Relaxed structures: P4/mbm Ta3B2(110) on Cmc21 Si2N2O(010)

3 cells of Ta3B2(110) on 2 of Si2N2O(010), with [1-10] along [100]; the film is strained by +1.7% and −1.5% in the plane and +0.0% along its normal. The learned potential PET-MAD placed the film on the substrate, for up to three pairs of terminations. DFT then relaxed up to 6 Å on each side of the interface, with the rest of the substrate held and the rest of the film rigid, and the same atoms of each slab alone.

The interface (36 B, 56 N, 28 O, 56 Si and 54 Ta atoms), relaxed in r2SCAN+rVV10:
230
Lattice="0 8.8743 0 -9.6977 0 0 0 0 44.8" pbc="T T F"
N -6.551 2.575 6.683
N -1.703 2.575 6.683
O -9.278 4.437 6.668
O -4.429 4.437 6.668
N -6.549 6.303 6.679
N -1.7 6.303 6.679
Si -5.048 2.983 7.04
Si -0.199 2.983 7.04
Si -5.047 5.891 7.039
Si -0.198 5.891 7.039
O -7.172 0.001 7.576
O -2.323 0.001 7.576
Si -7.257 1.605 7.847
Si -2.408 1.605 7.847
Si -7.256 7.27 7.845
Si -2.407 7.27 7.845
N -8.926 2.058 8.063
N -4.077 2.058 8.063
N -8.926 6.817 8.062
N -4.077 6.817 8.062
N -6.528 1.896 9.431
N -1.68 1.896 9.431
N -6.528 6.978 9.431
N -1.679 6.978 9.431
Si -4.851 1.571 9.559
Si -0.002 1.571 9.559
Si -4.85 7.303 9.556
Si -0.001 7.303 9.556
O -9.392 0 9.8
O -4.543 0 9.8
O -7.032 4.436 10.301
O -2.184 4.436 10.301
Si -7.271 2.857 10.644
Si -2.422 2.857 10.644
Si -7.271 6.016 10.645
Si -2.422 6.016 10.645
N -8.947 2.496 10.801
N -4.098 2.496 10.801
N -8.947 6.38 10.801
N -4.098 6.38 10.801
N -6.524 2.507 12.162
N -1.675 2.507 12.162
N -6.524 6.367 12.162
N -1.675 6.367 12.162
Si -4.85 2.869 12.309
Si -0.001 2.869 12.309
Si -4.85 6.005 12.309
Si -0.001 6.005 12.309
O -9.443 4.437 12.65
O -4.594 4.437 12.65
O -7.019 0 13.053
O -2.17 0 13.053
Si -7.274 1.568 13.394
Si -2.425 1.568 13.394
Si -7.274 7.306 13.394
Si -2.425 7.306 13.394
N -8.948 1.93 13.541
N -4.1 1.93 13.541
N -8.948 6.944 13.541
N -4.1 6.944 13.541
N -6.524 1.93 14.906
N -1.675 1.93 14.906
N -6.524 6.944 14.906
N -1.675 6.944 14.906
Si -4.85 1.568 15.054
Si -0.001 1.568 15.054
Si -4.85 7.306 15.054
Si -0.001 7.306 15.054
O -9.443 0 15.394
O -4.594 0 15.394
O -7.019 4.437 15.798
O -2.17 4.437 15.798
Si -7.274 2.869 16.139
Si -2.425 2.869 16.139
Si -7.274 6.005 16.139
Si -2.425 6.005 16.139
N -8.948 2.507 16.286
N -4.1 2.507 16.286
N -8.948 6.367 16.286
N -4.1 6.367 16.286
N -6.524 2.507 17.651
N -1.675 2.507 17.651
N -6.524 6.367 17.651
N -1.675 6.367 17.651
Si -4.85 2.869 17.799
Si -0.001 2.869 17.799
Si -4.85 6.005 17.799
Si -0.001 6.005 17.799
O -9.443 4.437 18.139
O -4.594 4.437 18.139
O -7.019 0 18.543
O -2.17 0 18.543
Si -7.274 1.568 18.883
Si -2.425 1.568 18.883
Si -7.274 7.306 18.883
Si -2.425 7.306 18.883
N -8.948 1.93 19.031
N -4.1 1.93 19.031
N -8.948 6.944 19.031
N -4.1 6.944 19.031
N -6.523 1.919 20.4
N -1.67 1.934 20.381
N -1.67 6.94 20.382
N -6.523 6.955 20.4
Si -9.693 1.573 20.544
Si -9.693 7.302 20.544
Si -4.85 1.562 20.551
Si -4.85 7.312 20.551
O -9.439 0 20.907
O -4.583 0 20.878
O -6.974 4.437 21.255
O -2.197 4.437 21.301
Si -7.25 2.881 21.625
Si -2.429 2.858 21.611
Si -7.25 5.993 21.625
Si -2.43 6.016 21.611
N -8.949 2.58 21.744
N -8.949 6.293 21.744
N -4.098 2.483 21.813
N -4.098 6.39 21.813
N -1.669 2.438 23.089
N -6.49 2.557 23.147
N -6.49 6.316 23.147
N -1.668 6.435 23.089
Si -4.821 2.845 23.345
Si -0.02 2.83 23.263
Si -4.821 6.027 23.345
Si -0.019 6.043 23.263
O -2.698 8.873 23.517
O -4.466 4.436 23.692
O -7.11 8.873 23.69
O -9.68 4.436 23.803
Si -2.451 1.431 24.273
Si -2.451 7.441 24.273
Si -7.207 1.495 24.378
Si -7.207 7.377 24.378
N -8.877 1.991 24.452
N -8.876 6.881 24.452
N -4.081 2.152 24.765
N -4.08 6.72 24.765
Ta -4.107 4.436 26.013
Ta -7.314 4.436 26.142
Ta -0.856 4.436 26.078
Ta -8.971 2.181 26.446
Ta -8.971 6.69 26.447
Ta -5.641 2.16 26.467
Ta -5.641 6.711 26.467
Ta -2.567 2.263 26.581
Ta -2.567 6.609 26.581
Ta -7.327 8.873 27.33
Ta -0.945 8.873 27.327
Ta -4.095 8.873 27.439
B -8.965 4.436 27.826
B -5.711 4.436 27.811
B -2.49 4.436 27.858
B -8.972 0.974 28.764
B -5.74 0.996 28.783
B -2.483 1.012 28.801
Ta -7.332 2.866 28.769
Ta -4.127 2.89 28.805
Ta -0.878 2.875 28.803
Ta -7.332 6.005 28.77
Ta -4.127 5.981 28.805
Ta -0.878 5.996 28.803
B -8.972 7.898 28.764
B -5.74 7.876 28.783
B -2.483 7.859 28.801
B -8.953 4.436 29.725
B -5.743 4.436 29.737
B -2.491 4.436 29.749
Ta -7.354 8.873 30.339
Ta -4.116 8.873 30.347
Ta -0.877 8.873 30.342
Ta -8.959 2.215 30.968
Ta -5.738 2.217 30.97
Ta -2.496 2.216 30.977
Ta -8.959 6.656 30.968
Ta -5.738 6.654 30.97
Ta -2.496 6.655 30.977
Ta -7.348 4.436 31.605
Ta -4.115 4.436 31.605
Ta -0.883 4.436 31.605
B -8.964 8.873 32.206
B -5.731 8.873 32.206
B -2.499 8.873 32.206
Ta -7.348 1.573 33.153
Ta -4.115 1.573 33.153
Ta -0.883 1.573 33.153
B -8.964 3.472 33.153
B -5.731 3.472 33.153
B -2.499 3.472 33.153
B -8.964 5.399 33.153
B -5.731 5.399 33.153
B -2.499 5.399 33.153
Ta -7.348 7.299 33.153
Ta -4.115 7.299 33.153
Ta -0.883 7.299 33.153
B -8.965 8.873 34.097
B -5.732 8.873 34.097
B -2.499 8.873 34.097
Ta -7.348 4.436 34.687
Ta -4.115 4.436 34.687
Ta -0.883 4.436 34.687
Ta -8.964 2.237 35.34
Ta -5.731 2.237 35.34
Ta -2.499 2.237 35.34
Ta -8.964 6.634 35.339
Ta -5.731 6.634 35.339
Ta -2.499 6.634 35.339
Ta -7.348 8.871 36.031
Ta -4.115 8.871 36.031
Ta -0.883 8.871 36.031
B -8.966 4.434 36.463
B -5.733 4.434 36.463
B -2.5 4.434 36.463
B -8.965 0.972 37.361
B -5.733 0.972 37.361
B -2.5 0.972 37.361
B -8.965 7.901 37.364
B -5.733 7.901 37.364
B -2.5 7.901 37.364
Ta -7.348 2.897 37.559
Ta -4.115 2.897 37.559
Ta -0.882 2.897 37.559
Ta -7.35 5.971 37.559
Ta -4.117 5.971 37.559
Ta -0.885 5.971 37.559
B -8.963 4.434 38.186
B -5.73 4.434 38.186
B -2.497 4.434 38.186

The strained slab of P4/mbm Ta3B2(110) alone (36 B and 54 Ta atoms), relaxed in r2SCAN+rVV10:
90
Lattice="0 8.8743 0 -9.6977 0 0 0 0 25.6" pbc="T T F"
Ta -7.342 4.434 6.776
Ta -4.109 4.434 6.776
Ta -0.876 4.434 6.776
Ta -8.958 2.254 7.173
Ta -5.725 2.254 7.173
Ta -2.493 2.254 7.173
Ta -8.958 6.614 7.173
Ta -5.725 6.614 7.173
Ta -2.493 6.614 7.173
Ta -7.342 8.87 7.965
Ta -4.109 8.87 7.965
Ta -0.876 8.87 7.965
B -8.958 4.434 8.491
B -5.725 4.434 8.491
B -2.493 4.434 8.491
B -8.958 0.988 9.396
B -5.725 0.988 9.396
B -2.493 0.988 9.396
Ta -7.342 2.855 9.418
Ta -4.109 2.855 9.418
Ta -0.876 2.855 9.418
Ta -7.342 6.012 9.418
Ta -4.109 6.012 9.418
Ta -0.876 6.012 9.418
B -8.958 7.879 9.396
B -5.725 7.879 9.396
B -2.493 7.879 9.396
B -8.958 4.433 10.383
B -5.725 4.433 10.383
B -2.493 4.433 10.383
Ta -7.342 8.871 10.963
Ta -4.109 8.871 10.963
Ta -0.876 8.871 10.963
Ta -8.958 2.211 11.601
Ta -5.725 2.211 11.601
Ta -2.493 2.211 11.601
Ta -8.958 6.656 11.601
Ta -5.725 6.656 11.601
Ta -2.493 6.656 11.601
Ta -7.342 4.433 12.236
Ta -4.109 4.433 12.236
Ta -0.876 4.433 12.236
B -8.958 8.871 12.836
B -5.725 8.871 12.836
B -2.493 8.871 12.836
Ta -7.342 1.571 13.784
Ta -4.109 1.571 13.784
Ta -0.876 1.571 13.784
B -8.958 3.47 13.784
B -5.725 3.47 13.784
B -2.493 3.47 13.784
B -8.958 5.397 13.784
B -5.725 5.397 13.784
B -2.493 5.397 13.784
Ta -7.342 7.296 13.784
Ta -4.109 7.296 13.784
Ta -0.876 7.296 13.784
B -8.958 8.871 14.728
B -5.726 8.871 14.728
B -2.493 8.871 14.728
Ta -7.342 4.434 15.318
Ta -4.109 4.434 15.318
Ta -0.877 4.434 15.318
Ta -8.958 2.235 15.97
Ta -5.725 2.235 15.97
Ta -2.493 2.235 15.97
Ta -8.958 6.632 15.97
Ta -5.725 6.632 15.97
Ta -2.493 6.632 15.97
Ta -7.342 8.869 16.661
Ta -4.109 8.869 16.661
Ta -0.877 8.869 16.661
B -8.959 4.431 17.094
B -5.727 4.431 17.094
B -2.494 4.431 17.094
B -8.959 0.97 17.991
B -5.727 0.97 17.991
B -2.494 0.97 17.991
B -8.959 7.899 17.995
B -5.727 7.899 17.995
B -2.494 7.899 17.995
Ta -7.341 2.894 18.19
Ta -4.109 2.894 18.19
Ta -0.876 2.894 18.19
Ta -7.344 5.969 18.19
Ta -4.111 5.969 18.19
Ta -0.878 5.969 18.19
B -8.956 4.431 18.817
B -5.724 4.431 18.817
B -2.491 4.431 18.817

The interface (36 B, 56 N, 28 O, 56 Si and 54 Ta atoms), relaxed in r2SCAN+rVV10:
230
Lattice="0 8.8743 0 -9.6977 0 0 0 0 46.08" pbc="T T F"
O -6.757 0.002 7.009
O -1.908 0.002 7.009
N -8.96 1.727 7.552
N -4.111 1.727 7.552
N -8.959 7.149 7.553
N -4.11 7.149 7.553
Si -7.415 1.341 7.682
Si -2.566 1.341 7.682
Si -7.413 7.535 7.679
Si -2.564 7.535 7.679
N -6.498 1.956 8.926
N -1.649 1.956 8.926
N -6.497 6.92 8.924
N -1.649 6.92 8.924
Si -9.667 1.547 9.06
Si -4.818 1.547 9.06
Si -9.666 7.331 9.06
Si -4.817 7.331 9.06
O -9.58 0.002 9.62
O -4.731 0.002 9.62
O -6.981 4.438 9.813
O -2.132 4.438 9.813
Si -7.281 2.892 10.166
Si -2.432 2.892 10.166
Si -7.281 5.984 10.166
Si -2.433 5.984 10.166
N -8.947 2.534 10.293
N -4.098 2.534 10.293
N -8.948 6.344 10.294
N -4.099 6.344 10.294
N -6.524 2.513 11.664
N -1.675 2.513 11.664
N -6.523 6.363 11.663
N -1.674 6.363 11.663
Si -4.849 2.872 11.808
Si 0 2.872 11.808
Si -4.849 6.002 11.808
Si 0 6.002 11.808
O -9.451 4.437 12.165
O -4.603 4.437 12.165
O -7.019 0 12.549
O -2.17 0 12.549
Si -7.274 1.568 12.889
Si -2.425 1.568 12.889
Si -7.274 7.306 12.889
Si -2.425 7.306 12.889
N -8.948 1.93 13.037
N -4.1 1.93 13.037
N -8.948 6.944 13.037
N -4.1 6.944 13.037
N -6.524 1.93 14.402
N -1.675 1.93 14.402
N -6.524 6.944 14.402
N -1.675 6.944 14.402
Si -4.85 1.568 14.549
Si -0.001 1.568 14.549
Si -4.85 7.306 14.549
Si -0.001 7.306 14.549
O -9.443 0 14.89
O -4.594 0 14.89
O -7.019 4.437 15.293
O -2.17 4.437 15.293
Si -7.274 2.869 15.634
Si -2.425 2.869 15.634
Si -7.274 6.005 15.634
Si -2.425 6.005 15.634
N -8.948 2.507 15.781
N -4.1 2.507 15.781
N -8.948 6.367 15.781
N -4.1 6.367 15.781
N -6.524 2.507 17.146
N -1.675 2.507 17.146
N -6.524 6.367 17.146
N -1.675 6.367 17.146
Si -4.85 2.869 17.294
Si -0.001 2.869 17.294
Si -4.85 6.005 17.294
Si -0.001 6.005 17.294
O -9.443 4.437 17.634
O -4.594 4.437 17.634
O -7.019 0 18.038
O -2.17 0 18.038
Si -7.274 1.568 18.379
Si -2.425 1.568 18.379
Si -7.274 7.306 18.379
Si -2.425 7.306 18.379
N -8.948 1.93 18.526
N -4.1 1.93 18.526
N -8.948 6.944 18.526
N -4.1 6.944 18.526
N -6.524 1.93 19.891
N -1.675 1.93 19.891
N -6.524 6.944 19.891
N -1.675 6.944 19.891
Si -4.85 1.568 20.039
Si -0.001 1.568 20.039
Si -4.85 7.306 20.039
Si -0.001 7.306 20.039
O -9.442 0.006 20.39
O -4.591 0.004 20.39
O -6.982 4.469 20.844
O -2.133 4.482 20.855
Si -7.265 2.892 21.11
Si -2.426 2.901 21.081
N -8.945 2.582 21.192
N -4.104 2.574 21.205
Si -7.262 6.043 21.164
Si -2.404 6.057 21.199
N -8.939 6.41 21.31
N -4.086 6.4 21.312
N -1.656 2.422 22.537
N -6.509 2.469 22.612
Si -4.851 2.869 22.717
Si -0.009 2.929 22.679
N -6.494 6.438 22.668
N -1.656 6.419 22.741
Si -4.824 6.015 22.832
Si -9.678 6.067 22.847
O -4.605 4.42 23.132
O -9.473 4.473 23.104
Si -2.426 1.55 23.805
N -4.137 1.767 23.83
O -6.978 0.004 23.869
Si -7.229 1.622 23.924
N -8.887 1.998 23.853
O -2.166 8.816 23.864
Si -7.245 7.257 23.998
N -4.035 6.855 24.133
N -8.939 6.978 24.112
Si -2.348 7.204 24.142
N -1.701 2.294 25.145
Si -0.052 1.854 25.289
Si -4.822 1.55 25.378
N -6.479 6.618 25.393
N -6.488 2.113 25.458
O -0.076 0.194 25.598
N -1.598 6.767 25.727
Si -4.821 6.994 25.666
Si -9.639 7.401 25.694
O -4.812 8.782 26.002
Ta -1.736 3.159 26.991
Ta -8.138 3.204 27.074
Ta -5.019 3.366 27.133
Ta -6.634 5.696 27.205
Ta -0.154 5.43 27.439
Ta -3.299 5.54 27.398
Ta -6.618 1.016 27.498
Ta -3.397 1.081 27.526
Ta -0.035 1.001 27.635
Ta -8.239 7.678 28.32
Ta -4.941 7.736 28.335
Ta -1.737 7.709 28.264
B -6.592 3.238 28.833
B -3.338 3.278 28.79
B -0.104 3.263 28.788
Ta -4.964 1.705 29.745
Ta -8.198 4.835 29.712
Ta -1.729 4.845 29.707
Ta -4.962 4.867 29.696
B -6.579 6.715 29.711
B -3.334 6.713 29.708
B -0.133 6.702 29.725
B -6.589 8.687 29.735
B -3.322 8.707 29.722
Ta -8.182 1.698 29.789
Ta -1.733 1.717 29.762
B -0.13 8.687 29.76
B -6.57 3.292 30.69
B -3.355 3.297 30.683
B -0.108 3.294 30.693
Ta -8.195 7.705 31.299
Ta -4.96 7.713 31.294
Ta -1.731 7.705 31.291
Ta -6.575 1.052 31.931
Ta -3.346 1.055 31.923
Ta -0.117 1.054 31.937
Ta -6.575 5.495 31.907
Ta -3.348 5.495 31.904
Ta -0.112 5.491 31.909
Ta -8.194 3.281 32.554
Ta -4.961 3.281 32.554
Ta -1.728 3.281 32.554
B -6.577 7.718 33.154
B -3.345 7.718 33.154
B -0.112 7.718 33.154
Ta -8.194 0.418 34.102
Ta -4.961 0.418 34.102
Ta -1.728 0.418 34.102
B -6.577 2.317 34.102
B -3.345 2.317 34.102
B -0.112 2.317 34.102
B -6.577 4.245 34.102
B -3.345 4.245 34.102
B -0.112 4.245 34.102
Ta -8.194 6.144 34.102
Ta -4.961 6.144 34.102
Ta -1.728 6.144 34.102
B -6.578 7.719 35.046
B -3.345 7.719 35.046
B -0.113 7.719 35.046
Ta -8.194 3.282 35.636
Ta -4.961 3.282 35.636
Ta -1.728 3.282 35.636
Ta -6.577 1.083 36.288
Ta -3.345 1.083 36.288
Ta -0.112 1.083 36.288
Ta -6.577 5.479 36.288
Ta -3.345 5.479 36.288
Ta -0.112 5.479 36.288
Ta -8.194 7.717 36.979
Ta -4.961 7.717 36.979
Ta -1.729 7.717 36.979
B -6.579 3.279 37.412
B -3.346 3.279 37.412
B -0.114 3.279 37.412
B -6.578 6.746 38.313
B -3.346 6.746 38.313
B -0.113 6.746 38.313
B -6.579 8.692 38.309
B -3.346 8.692 38.309
B -0.113 8.692 38.309
Ta -8.193 1.742 38.508
Ta -4.961 1.742 38.508
Ta -1.728 1.742 38.508
Ta -8.196 4.817 38.508
Ta -4.963 4.817 38.508
Ta -1.73 4.817 38.508
B -6.576 3.279 39.135
B -3.343 3.279 39.135
B -0.111 3.279 39.135

The interface (36 B, 56 N, 28 O, 56 Si and 54 Ta atoms), relaxed in r2SCAN+rVV10:
230
Lattice="0 8.8743 0 -9.6977 0 0 0 0 46.08" pbc="T T F"
O -6.757 0.002 6.855
O -1.908 0.002 6.855
N -8.96 1.727 7.398
N -4.111 1.727 7.398
N -8.959 7.149 7.399
N -4.11 7.149 7.399
Si -7.415 1.341 7.529
Si -2.566 1.341 7.529
Si -7.413 7.535 7.525
Si -2.564 7.535 7.525
N -6.498 1.956 8.772
N -1.649 1.956 8.772
N -6.497 6.92 8.771
N -1.649 6.92 8.771
Si -9.667 1.547 8.906
Si -4.818 1.547 8.906
Si -9.666 7.331 8.907
Si -4.817 7.331 8.907
O -9.58 0.002 9.466
O -4.731 0.002 9.466
O -6.981 4.438 9.659
O -2.132 4.438 9.659
Si -7.281 2.892 10.012
Si -2.432 2.892 10.012
Si -7.281 5.984 10.013
Si -2.433 5.984 10.013
N -8.947 2.534 10.14
N -4.098 2.534 10.14
N -8.948 6.344 10.141
N -4.099 6.344 10.141
N -6.524 2.513 11.51
N -1.675 2.513 11.51
N -6.523 6.363 11.509
N -1.674 6.363 11.509
Si -4.849 2.872 11.654
Si 0 2.872 11.654
Si -4.849 6.002 11.655
Si 0 6.002 11.655
O -9.451 4.437 12.011
O -4.603 4.437 12.011
O -7.019 0 12.395
O -2.17 0 12.395
Si -7.274 1.568 12.736
Si -2.425 1.568 12.736
Si -7.274 7.306 12.736
Si -2.425 7.306 12.736
N -8.948 1.93 12.883
N -4.1 1.93 12.883
N -8.948 6.944 12.883
N -4.1 6.944 12.883
N -6.524 1.93 14.248
N -1.675 1.93 14.248
N -6.524 6.944 14.248
N -1.675 6.944 14.248
Si -4.85 1.568 14.396
Si -0.001 1.568 14.396
Si -4.85 7.306 14.396
Si -0.001 7.306 14.396
O -9.443 0 14.736
O -4.594 0 14.736
O -7.019 4.437 15.14
O -2.17 4.437 15.14
Si -7.274 2.869 15.48
Si -2.425 2.869 15.48
Si -7.274 6.005 15.48
Si -2.425 6.005 15.48
N -8.948 2.507 15.628
N -4.1 2.507 15.628
N -8.948 6.367 15.628
N -4.1 6.367 15.628
N -6.524 2.507 16.993
N -1.675 2.507 16.993
N -6.524 6.367 16.993
N -1.675 6.367 16.993
Si -4.85 2.869 17.141
Si -0.001 2.869 17.141
Si -4.85 6.005 17.141
Si -0.001 6.005 17.141
O -9.443 4.437 17.481
O -4.594 4.437 17.481
O -7.019 0 17.885
O -2.17 0 17.885
Si -7.274 1.568 18.225
Si -2.425 1.568 18.225
Si -7.274 7.306 18.225
Si -2.425 7.306 18.225
N -8.948 1.93 18.373
N -4.1 1.93 18.373
N -8.948 6.944 18.373
N -4.1 6.944 18.373
N -6.524 1.93 19.738
N -1.675 1.93 19.738
N -6.524 6.944 19.738
N -1.675 6.944 19.738
Si -4.85 1.568 19.885
Si -0.001 1.568 19.885
Si -4.85 7.306 19.885
Si -0.001 7.306 19.885
O -9.439 0 20.226
O -4.592 8.871 20.232
O -7.024 4.438 20.634
O -2.151 4.417 20.667
Si -2.409 2.845 20.996
Si -7.276 2.868 20.969
Si -7.284 6.009 20.962
Si -2.426 5.992 20.97
N -8.958 6.343 21.083
N -4.114 6.308 21.071
N -8.947 2.483 21.166
N -4.082 2.472 21.154
N -6.501 2.491 22.447
N -1.653 2.443 22.498
N -6.543 6.415 22.468
N -1.677 6.377 22.478
Si -4.876 5.982 22.578
Si -0.006 6.043 22.6
Si -4.837 2.838 22.669
Si -9.694 2.894 22.691
O -4.655 4.42 22.998
O -9.451 4.479 22.977
O -7.025 0.088 23.535
O -2.184 8.815 23.57
N -8.983 7.094 23.749
Si -7.276 7.357 23.732
Si -2.41 1.538 23.78
Si -7.224 1.68 23.761
N -4.094 6.882 23.763
Si -2.425 7.204 23.798
N -4.081 1.994 23.998
N -8.863 2.138 24.053
N -1.59 2.077 25.153
N -6.428 2.281 25.157
N -6.525 6.914 25.198
N -1.711 6.729 25.333
Si -4.812 7.124 25.313
Si -0.017 7.35 25.291
Si -4.942 1.4 25.495
O -4.538 8.735 25.482
Si -9.688 1.659 25.612
O -9.57 0.034 25.772
Ta -7.907 3.462 26.174
Ta -4.912 3.747 26.285
Ta -1.765 3.651 26.372
Ta -6.586 5.893 26.961
Ta -3.116 6.009 26.987
Ta -0.118 5.767 27.116
B -4.89 1.612 27.626
B -8.09 1.555 27.683
B -1.712 1.497 27.793
B -4.899 4.982 28.419
Ta -6.519 8.845 28.434
Ta -0.062 8.806 28.37
Ta -0.068 3.004 28.457
Ta -6.512 3.079 28.526
Ta -3.3 3.089 28.522
B -8.135 4.906 28.474
B -1.703 4.913 28.539
B -8.153 6.803 28.477
B -4.912 6.857 28.468
Ta -3.301 8.847 28.464
B -1.639 6.844 28.551
B -8.145 1.481 29.461
B -4.909 1.494 29.452
B -1.678 1.477 29.544
Ta -6.527 5.893 30.039
Ta -3.304 5.913 30.042
Ta -0.049 5.886 30.068
Ta -8.143 8.13 30.604
Ta -4.918 8.144 30.615
Ta -1.671 8.129 30.625
Ta -8.148 3.684 30.677
Ta -4.909 3.701 30.685
Ta -1.673 3.691 30.682
Ta -6.525 1.465 31.302
Ta -3.3 1.463 31.31
Ta -0.057 1.46 31.306
B -8.138 5.919 31.904
B -4.913 5.92 31.892
B -1.683 5.917 31.906
B -8.144 0.506 32.843
B -4.912 0.506 32.843
B -1.679 0.506 32.843
B -8.144 2.433 32.843
B -4.912 2.433 32.843
B -1.679 2.433 32.843
Ta -6.528 4.332 32.843
Ta -3.295 4.332 32.843
Ta -0.063 4.332 32.843
Ta -6.528 7.481 32.843
Ta -3.295 7.481 32.843
Ta -0.063 7.481 32.843
B -8.144 5.907 33.791
B -4.912 5.907 33.791
B -1.679 5.907 33.791
Ta -6.528 1.459 34.374
Ta -3.296 1.459 34.374
Ta -0.063 1.459 34.374
Ta -8.145 3.692 34.995
Ta -4.912 3.692 34.995
Ta -1.679 3.692 34.995
Ta -8.143 8.132 35.074
Ta -4.911 8.132 35.074
Ta -1.678 8.132 35.074
Ta -6.529 5.898 35.651
Ta -3.296 5.898 35.651
Ta -0.064 5.898 35.651
B -8.145 1.45 36.181
B -4.912 1.45 36.181
B -1.679 1.45 36.181
Ta -6.527 3.067 37.151
Ta -3.294 3.067 37.151
Ta -0.062 3.067 37.151
B -8.146 4.914 37.184
B -4.914 4.914 37.184
B -1.681 4.914 37.184
B -8.146 6.868 37.19
B -4.913 6.868 37.19
B -1.681 6.868 37.19
Ta -6.527 8.873 37.28
Ta -3.294 8.873 37.28
Ta -0.061 8.873 37.28
B -8.144 1.567 37.95
B -4.911 1.567 37.95
B -1.679 1.567 37.95
Ta -6.531 5.813 38.595
Ta -3.299 5.813 38.595
Ta -0.066 5.813 38.595
Ta -8.147 3.648 39.274
Ta -4.915 3.648 39.274
Ta -1.682 3.648 39.274

The strained slab of P4/mbm Ta3B2(110) alone (36 B and 54 Ta atoms), relaxed in r2SCAN+rVV10:
90
Lattice="0 8.8743 0 -9.6977 0 0 0 0 25.92" pbc="T T F"
Ta -8.145 3.74 6.469
Ta -4.912 3.74 6.469
Ta -1.68 3.74 6.469
Ta -6.529 5.783 7.164
Ta -3.296 5.783 7.164
Ta -0.064 5.783 7.164
B -8.145 1.543 7.87
B -4.912 1.543 7.87
B -1.68 1.543 7.87
Ta -6.529 8.856 8.546
Ta -3.296 8.856 8.546
Ta -0.064 8.856 8.546
Ta -6.529 3.052 8.625
Ta -3.296 3.052 8.625
Ta -0.064 3.052 8.625
B -8.145 4.913 8.599
B -4.912 4.913 8.599
B -1.68 4.913 8.599
B -8.145 6.84 8.56
B -4.912 6.84 8.56
B -1.68 6.84 8.56
B -8.145 1.474 9.632
B -4.912 1.474 9.632
B -1.68 1.474 9.632
Ta -6.529 5.895 10.152
Ta -3.296 5.895 10.152
Ta -0.064 5.895 10.152
Ta -8.145 8.116 10.729
Ta -4.912 8.116 10.729
Ta -1.68 8.116 10.729
Ta -8.145 3.682 10.795
Ta -4.912 3.682 10.795
Ta -1.68 3.682 10.795
Ta -6.529 1.449 11.428
Ta -3.296 1.449 11.428
Ta -0.064 1.449 11.428
B -8.145 5.909 12.012
B -4.912 5.909 12.012
B -1.68 5.909 12.012
B -8.145 0.496 12.96
B -4.912 0.496 12.96
B -1.68 0.496 12.96
B -8.145 2.423 12.96
B -4.912 2.423 12.96
B -1.68 2.423 12.96
Ta -6.529 4.322 12.96
Ta -3.296 4.322 12.96
Ta -0.064 4.322 12.96
Ta -6.529 7.471 12.96
Ta -3.296 7.471 12.96
Ta -0.064 7.471 12.96
B -8.145 5.896 13.907
B -4.912 5.896 13.907
B -1.68 5.896 13.907
Ta -6.529 1.449 14.49
Ta -3.297 1.449 14.49
Ta -0.064 1.449 14.49
Ta -8.146 3.681 15.111
Ta -4.913 3.681 15.111
Ta -1.68 3.681 15.111
Ta -8.144 8.121 15.19
Ta -4.912 8.121 15.19
Ta -1.679 8.121 15.19
Ta -6.53 5.887 15.768
Ta -3.297 5.887 15.768
Ta -0.065 5.887 15.768
B -8.145 1.44 16.297
B -4.913 1.44 16.297
B -1.68 1.44 16.297
Ta -6.528 3.057 17.267
Ta -3.295 3.057 17.267
Ta -0.062 3.057 17.267
B -8.147 4.903 17.3
B -4.915 4.903 17.3
B -1.682 4.903 17.3
B -8.147 6.857 17.307
B -4.914 6.857 17.307
B -1.681 6.857 17.307
Ta -6.527 8.862 17.397
Ta -3.295 8.862 17.397
Ta -0.062 8.862 17.397
B -8.145 1.557 18.066
B -4.912 1.557 18.066
B -1.679 1.557 18.066
Ta -6.532 5.803 18.712
Ta -3.3 5.803 18.712
Ta -0.067 5.803 18.712
Ta -8.148 3.638 19.39
Ta -4.915 3.638 19.39
Ta -1.683 3.638 19.39
